Relaxed structures: Fd-3m ZnFe2O4(100) on Fm-3m SrS(100)

1 cell of ZnFe2O4(100) on 2 of SrS(100), with [01-1] along [001]; the film is strained by +1.7% and +0.9% in the plane and −1.6% along its normal. The learned potential PET-MAD placed the film on the substrate, for up to three pairs of terminations. DFT then relaxed up to 6 Å on each side of the interface, with the rest of the substrate held and the rest of the film rigid, and the same atoms of each slab alone.

The interface (22 Fe, 44 O, 12 S, 12 Sr and 11 Zn atoms), relaxed in r2SCAN+rVV10:
101
Lattice="4.2603 4.2603 0 -4.2603 4.2603 0 0 0 53.76" pbc="T T F"
S 0.004 0.003 6.804
S 0.004 4.264 6.804
Sr -2.126 2.133 6.85
Sr -2.126 6.393 6.85
S -2.127 2.134 9.807
S 2.133 2.134 9.807
Sr -4.255 4.264 9.792
Sr 0.005 4.264 9.792
S 0 0 12.814
Sr -2.13 2.13 12.814
Sr 2.13 2.13 12.814
S 0 4.26 12.814
Sr 0 0 15.827
S -2.13 2.13 15.827
S 2.13 2.13 15.827
Sr 0 4.26 15.827
S 0.012 4.246 18.793
S -4.237 4.267 18.849
Sr -2.103 6.391 18.841
Sr 2.131 6.38 18.814
Sr 0.002 4.188 21.766
S -2.053 6.397 21.763
Sr 0.046 0.048 21.914
S 2.161 6.346 22.037
O 0.393 4.597 24.049
O -3.605 3.834 24.181
Fe 1.074 6.268 24.179
Zn 0.028 3.508 25.488
Fe -3.605 4.27 26.003
O 0.717 6.371 26.148
O 0.892 2.008 26.237
O 2.997 4.022 26.249
O -1.504 4.39 26.304
Fe -1.264 6.409 26.398
Zn 1.848 5.208 27.294
O -3.43 4.313 28.198
Fe 0.738 2.021 28.293
O -1.285 2.147 28.348
Fe -1.456 4.148 28.272
O 0.612 4.069 28.333
O -1.48 6.229 28.299
Zn -0.299 7.425 29.333
Fe -1.409 2.057 30.349
O 0.668 2.204 30.285
O -1.352 4.04 30.285
Fe 0.721 4.187 30.349
O 2.798 4.335 30.413
O 0.779 6.17 30.413
Zn -2.473 5.252 31.379
O -1.555 2.002 32.347
O 0.869 4.243 32.346
Fe 2.853 4.187 32.41
Fe 0.723 6.316 32.41
O -3.684 4.131 32.473
O -1.261 6.373 32.473
Zn -0.344 3.123 33.441
O 2.909 4.04 34.407
O 0.668 6.464 34.407
O 0.779 1.91 34.535
Fe -3.539 4.187 34.471
O -1.462 4.335 34.535
Fe -1.409 6.317 34.471
Zn 1.788 5.252 35.501
Fe 0.723 2.056 36.532
O -3.391 4.243 36.468
Fe -1.407 4.187 36.532
O -1.555 6.263 36.469
O -1.261 2.113 36.595
O 0.576 4.131 36.595
Zn -0.344 7.383 37.563
O 0.668 2.204 38.529
O -1.352 4.04 38.529
Fe -1.409 2.057 38.593
Fe 0.721 4.187 38.593
O 2.798 4.335 38.657
O 0.779 6.17 38.656
Zn -2.473 5.252 39.623
O -1.555 2.002 40.591
O 0.869 4.243 40.59
O -3.684 4.131 40.717
Fe 2.853 4.187 40.654
Fe 0.723 6.316 40.654
O -1.261 6.373 40.717
Zn -0.394 3.177 41.667
O 0.864 1.968 42.619
O 2.959 4.045 42.608
O 0.602 6.442 42.616
Fe -3.519 4.198 42.667
Fe -1.387 6.295 42.674
O -1.537 4.33 42.812
Zn 1.69 5.169 43.659
Fe 0.653 2.171 44.485
O -3.491 4.433 44.606
O -1.292 2.083 44.653
O 0.513 4.032 44.745
O -1.58 6.283 44.724
Fe -1.432 4.23 44.893
Zn 3.547 3.551 45.588
Fe -1.566 1.971 46.572
O -1.789 3.702 46.683
O 2.998 4.592 47.031

The strained slab of Fd-3m ZnFe2O4(100) alone (22 Fe, 44 O and 11 Zn atoms), relaxed in r2SCAN+rVV10:
77
Lattice="4.2603 4.2603 0 -4.2603 4.2603 0 0 0 38.4" pbc="T T F"
O 0.537 4.542 7.649
O -3.274 3.707 7.889
Fe 1.03 6.17 8.043
Zn 0.018 3.519 9.094
Fe -3.544 4.275 9.645
O 0.894 2.026 9.916
O 3.045 4.044 9.9
O 0.649 6.322 9.925
O -1.474 4.393 10.011
Fe -1.303 6.436 10.136
Zn 1.869 5.161 11.008
O -3.419 4.309 11.891
Fe 0.721 2.003 11.989
O -1.291 2.135 12.046
Fe -1.446 4.141 11.969
O 0.614 4.056 12.043
O -1.497 6.243 12.019
Zn -0.286 7.425 13.038
Fe -1.411 2.047 14.05
O 0.666 2.194 13.986
O -1.353 4.029 13.986
Fe 0.72 4.177 14.049
O 2.797 4.325 14.114
O 0.777 6.16 14.113
Zn -2.474 5.241 15.08
O -1.556 1.992 16.048
O 0.867 4.232 16.047
Fe 2.852 4.176 16.111
Fe 0.721 6.306 16.111
O -3.686 4.121 16.174
O -1.263 6.363 16.174
Zn -0.345 3.112 17.142
O 2.907 4.029 18.108
O 0.666 6.454 18.108
O 0.777 1.899 18.235
Fe -3.541 4.177 18.171
O -1.464 4.325 18.236
Fe -1.411 6.307 18.172
Zn 1.786 5.241 19.202
Fe 0.721 2.046 20.233
O -3.393 4.232 20.169
Fe -1.408 4.176 20.233
O -1.556 6.252 20.17
O -1.263 2.103 20.296
O 0.574 4.121 20.296
Zn -0.345 7.372 21.264
O 0.666 2.194 22.23
O -1.353 4.029 22.23
Fe -1.411 2.047 22.294
Fe 0.72 4.177 22.293
O 2.797 4.325 22.358
O 0.777 6.16 22.357
Zn -2.474 5.241 23.324
O -1.556 1.992 24.292
O 0.867 4.232 24.291
O -3.686 4.121 24.418
Fe 2.852 4.176 24.355
Fe 0.721 6.306 24.355
O -1.263 6.363 24.418
Zn -0.396 3.167 25.368
O 0.862 1.958 26.319
O 2.958 4.035 26.309
O 0.6 6.431 26.317
Fe -3.521 4.188 26.368
Fe -1.389 6.284 26.375
O -1.539 4.32 26.513
Zn 1.689 5.158 27.36
Fe 0.651 2.16 28.186
O -3.493 4.422 28.307
O -1.293 2.073 28.353
O 0.511 4.021 28.445
O -1.582 6.272 28.424
Fe -1.434 4.22 28.594
Zn -0.715 7.8 29.289
Fe -1.568 1.96 30.273
O -1.79 3.692 30.384
O 2.997 4.582 30.732

The interface (22 Fe, 44 O, 12 S, 12 Sr and 11 Zn atoms), relaxed in r2SCAN+rVV10:
101
Lattice="4.2603 4.2603 0 -4.2603 4.2603 0 0 0 53.76" pbc="T T F"
S 0.004 0.003 6.96
Sr -2.126 2.133 7.006
S 0.004 4.264 6.96
Sr -2.126 6.393 7.006
Sr -4.255 4.264 9.948
Sr 0.005 4.264 9.948
S -2.127 2.134 9.963
S 2.133 2.134 9.963
S 0 0 12.97
Sr -2.13 2.13 12.97
Sr 2.13 2.13 12.97
S 0 4.26 12.97
Sr 0 0 15.982
S -2.13 2.13 15.982
S 2.13 2.13 15.982
Sr 0 4.26 15.982
Sr 2.107 2.156 18.945
Sr -2.09 2.091 19.017
S -4.215 4.218 19.007
S -0.036 4.298 19.035
S 1.893 2.371 21.907
S 2.315 6.192 21.934
Sr -4.098 4.099 22.085
Sr -0.146 4.402 22.155
O -2.245 4.375 23.915
O -0.121 6.51 23.929
Fe -1.869 6.127 24.079
Zn -3.231 3.239 25.086
O 1.922 2.316 25.896
O 0.1 4.178 26.048
O -2.051 2.096 26.145
O 4.025 4.479 26.116
Fe -0.048 2.281 26.21
Fe 1.983 4.387 26.204
Zn -1.117 5.38 27.033
O -0.159 2.104 28.134
Fe 4.192 4.311 28.115
O 2.151 4.438 28.136
Fe -2.204 2.236 28.165
O -2.306 4.259 28.169
O 0.017 6.56 28.169
Zn 0.989 3.281 29.235
O -2.267 2.36 30.143
O -0.026 8.457 30.143
Fe -2.213 4.343 30.207
Fe -0.083 6.474 30.207
O -0.136 4.492 30.272
O -2.155 6.326 30.271
Zn -1.147 1.148 31.237
O -2.065 4.399 32.205
O -0.229 6.419 32.205
Fe 2.049 2.212 32.268
O 0.065 2.269 32.332
Fe -0.081 4.343 32.268
O 1.902 4.287 32.331
Zn -3.278 3.279 33.299
Fe -0.083 2.213 34.329
O 1.994 2.36 34.265
O -0.025 4.196 34.265
Fe 2.047 4.343 34.329
O -0.136 0.231 34.394
O 2.105 6.326 34.393
Zn -1.147 5.408 35.359
O -0.229 2.159 36.327
O 2.195 4.399 36.327
Fe -0.081 0.083 36.39
Fe -2.211 2.212 36.39
O -2.358 4.287 36.453
O 0.065 6.529 36.454
Zn 0.982 3.279 37.421
O -2.267 2.36 38.387
O -0.026 8.457 38.387
Fe -2.213 4.343 38.451
O -0.136 4.492 38.516
O -2.155 6.326 38.515
Fe -0.083 6.474 38.451
Zn -1.147 1.148 39.481
O -2.065 4.399 40.449
O -0.229 6.419 40.449
Fe 2.049 2.212 40.512
Fe -0.081 4.343 40.512
O 0.065 2.269 40.576
O 1.902 4.287 40.575
Zn -3.275 3.278 41.485
O -2.094 2.101 42.547
Fe -0.077 2.208 42.537
O 1.938 2.332 42.481
O 0.03 4.22 42.481
Fe 2.05 4.352 42.53
O 4.065 4.454 42.547
Zn -1.19 5.363 43.544
Fe -0.043 0.05 44.467
O -0.222 2.067 44.525
Fe -2.239 2.251 44.467
O 2.224 4.519 44.49
O -2.389 4.163 44.63
O 0.038 6.59 44.713
Zn 0.994 3.284 45.651
Fe -0.838 5.708 46.423
O 2.131 2.45 46.839
O 0.182 4.432 46.845

The strained slab of Fd-3m ZnFe2O4(100) alone (22 Fe, 44 O and 11 Zn atoms), relaxed in r2SCAN+rVV10:
77
Lattice="4.2603 4.2603 0 -4.2603 4.2603 0 0 0 36" pbc="T T F"
O 0.009 6.437 6.435
O -2.206 4.427 6.469
Fe -1.141 5.488 7.278
Zn -3.265 3.322 7.534
O 1.954 2.287 8.554
O -0.022 4.277 8.583
O -0.235 0.235 8.708
O -2.053 2.139 8.7
Fe 2 4.383 8.74
Fe -0.025 2.295 8.758
Zn -1.169 5.417 9.891
O -0.157 2.133 10.7
Fe -2.208 2.21 10.713
Fe 4.163 4.341 10.712
O 2.131 4.437 10.71
O -2.347 4.248 10.82
O 0.03 6.585 10.809
Zn 0.988 3.283 11.835
O -2.264 2.364 12.756
Fe -2.21 4.347 12.819
Fe -0.08 6.477 12.82
O -0.023 8.46 12.756
O -0.133 4.495 12.884
O -2.153 6.33 12.883
Zn -1.144 1.151 13.85
O -2.063 4.403 14.817
O -0.226 6.422 14.818
Fe 2.051 2.216 14.881
O 0.067 2.273 14.944
Fe -0.078 4.346 14.881
O 1.905 4.291 14.944
Zn -3.276 3.282 15.912
Fe -0.08 2.217 16.942
O 1.996 2.364 16.878
O -0.023 4.2 16.878
Fe 2.05 4.347 16.941
O -0.133 0.235 17.006
O 2.107 6.33 17.005
Zn -1.144 5.412 17.972
O -0.226 2.162 18.94
O 2.197 4.403 18.939
Fe -0.078 0.086 19.003
Fe -2.209 2.216 19.003
O -2.356 4.291 19.066
O 0.067 6.533 19.066
Zn 0.985 3.282 20.034
O -2.264 2.364 21
O -0.023 8.46 21
Fe -2.21 4.347 21.063
O -0.133 4.495 21.128
O -2.153 6.33 21.127
Fe -0.08 6.477 21.064
Zn -1.144 1.151 22.094
Fe 2.051 2.216 23.125
Fe -0.078 4.346 23.125
O -2.063 4.403 23.061
O -0.226 6.422 23.062
O 0.067 2.273 23.188
O 1.905 4.291 23.188
Zn -3.273 3.281 24.098
Fe -0.074 2.211 25.149
O 1.94 2.336 25.094
O 0.032 4.224 25.094
Fe 2.052 4.355 25.142
O -0.193 0.197 25.16
O -2.092 2.105 25.16
Zn -1.188 5.366 26.157
Fe -0.041 0.054 27.079
O -0.22 2.07 27.137
Fe -2.237 2.255 27.079
O 2.227 4.522 27.103
O -2.387 4.167 27.242
O 0.041 6.594 27.325
Zn 0.996 3.288 28.263
Fe -0.836 5.712 29.036
O 2.133 2.453 29.452
O 0.185 4.436 29.458
